Crystal record: KTlCl2 (P-3m1)

KTlCl2 was derived from KTlI2 (P-3m1; itself a randomly generated crystal) by replacing I by Cl.

How was it computed?
Structure relaxed by PBE in the program Quantum ESPRESSO. Also run on that structure: G0W0@PBE (VASP). Relaxed separately: the machine-learned potential SevenNet-l3i5.

The G0W0@PBE gap is rough, as its k-mesh is coarse. Spin-orbit coupling is left out of the properties listed below, though the crystal holds Tl.

Where are the atoms?
data_KTlCl2
_symmetry_space_group_name_H-M 'P-3m1'
_symmetry_Int_Tables_number 164
_cell_length_a 4.447
_cell_length_b 4.447
_cell_length_c 7.821
_cell_angle_alpha 90
_cell_angle_beta 90
_cell_angle_gamma 120
loop_
_atom_site_label
_atom_site_fract_x
_atom_site_fract_y
_atom_site_fract_z
K1 0 0 0.5
Cl1 0.6667 0.3333 0.2583
Tl1 0 0 0

K has 6 Cl at 3.19 Å; Tl has 6 Cl at 3.27 Å.

What is known of its stability?
At 0 K, PBE finds no imaginary vibration at the zone centre.

What does the calculation predict?
Property | Method and value
Band gap (eV) | PBE gives 3.70, G0W0@PBE gives 5.67
Formation energy (eV/atom) | PBE gives −1.502, SevenNet-l3i5 gives −1.517
Volume per atom (Å³) | PBE gives 33.48, SevenNet-l3i5 gives 34.03
Bulk modulus (GPa) | PBE gives 18, SevenNet-l3i5 gives 16
Harmonic-mean electron mass (m_e) | PBE gives 0.469
Harmonic-mean hole mass (m_e) | PBE gives 1.35

In PBE the gap is direct; the valence edge is mainly Cl p; the conduction edge is mainly Tl p. LDA in the program VASP disagrees on the volume per atom, giving 29.00 Å³.

Computing times, on virtual CPUs of a shared server
Method | k-points | One run
PBE (Quantum ESPRESSO) | 7×7×4 | 2.3 min on 1 CPU
PBE0 (VASP) | 4×4×2 | not given
G0W0@PBE (VASP) | 3×3×2 | not given
SevenNet-l3i5 | n/a | under 1 s on 1 CPU
One run is the wall time to compute the 4-atom cell from scratch, at fixed geometry with those k-points, plus any analysis of its bands, orbitals and charges, which differs between methods.